Crystal record: Zn2V3NiO8 (R-3m)

Zn2V3NiO8 was derived from Zn2V3MnO8 (C2/m; itself a constructed crystal) by replacing Mn by Ni.

We optimised the atoms and lattice with plane-wave PBEsol in VASP, keeping the symmetry. We then ran r2SCAN (VASP) on the result. For comparison we relaxed it with the machine-learned potential PET-OMat-S.

Computing times, on virtual CPUs of a shared Intel Xeon server
Method | k-points | One run
PBEsol (VASP) | 7×7×7 | not given
r2SCAN (VASP) | 7×7×7 | not given
PET-OMat-S | n/a | under 1 s on 1 CPU
PBEsol+DMFT (w2dynamics) | 8×8×8 | 18 min on 8 CPUs
One run is the wall time to compute the 14-atom cell from scratch, at fixed geometry with those k-points, plus any analysis of its bands, orbitals and charges, which differs between methods. DMFT's k-points and times are for primitive cells, which can have fewer atoms, and one run covers its bands and all the iterations of its loop.

A machine-learned potential finds that this structure, once disturbed, distorts and gains at least 8 meV per atom. PBEsol often misses the gap of magnetic compounds like this one. The density of states is a broadened average over interpolated bands, and can be 20% or more from the value at the Fermi level itself. Bulk Zn2V3NiO8 was computed with parallel spins. At its relaxed geometry under PBEsol, one antiparallel start ends within 15 meV per magnetic atom, so the true order is left open.

Property | PBEsol | PET-OMat-S | r2SCAN
Formation energy (eV/atom) | −1.887 | n/a | n/a
Spin moment per atom (μB) | 0.35 | n/a | 0.50
Volume per atom (Å³) | 10.19 | 11.02 | n/a
Density of states within 0.4 eV of E_F (states/eV per atom) | 0.71 | n/a | 0.31

It has no band gap in PBEsol, and the states at the Fermi level are mainly V d and Ni d. In GPAW, PBEsol converged to another spin state. Dynamical mean-field theory (PBEsol+DMFT in w2dynamics; U = 8.9 eV and J = 0.93 eV on Ni d; U = 5.8 eV and J = 0.64 eV on V d; a static U of 8 eV on O p) describes the paramagnet at 600 K. Such results depend on U and J, and some true Mott insulators stay metals. The paramagnet is a metal whose carriers scatter off the localised d electrons of Ni, so no mass enhancement is given. It has unscreened d moments of up to 1.8 μB.

At 0 K, PET-OMat-S finds it unstable, with imaginary vibration at the zone centre (down to 249i cm⁻¹).

The crystal is trigonal (R-3m). Its primitive cell in fractional coordinates:
a, b, c = 5.818, 5.818, 5.912 Å; α, β, γ = 119.48°, 119.48°, 60°
O 0.2415 0.2415 0.7246
O 0.7585 0.7585 0.2754
O 0.2429 0.2429 0.2695
O 0.7571 0.7571 0.7305
O 0.7837 0.2429 0.2695
O 0.2163 0.7571 0.7305
O 0.7571 0.2163 0.7305
O 0.2429 0.7837 0.2695
V 0 0 0.5
V 0 0.5 0.5
V 0.5 0 0.5
Ni 0 0 0
Zn 0.3758 0.3758 0.1273
Zn 0.6242 0.6242 0.8727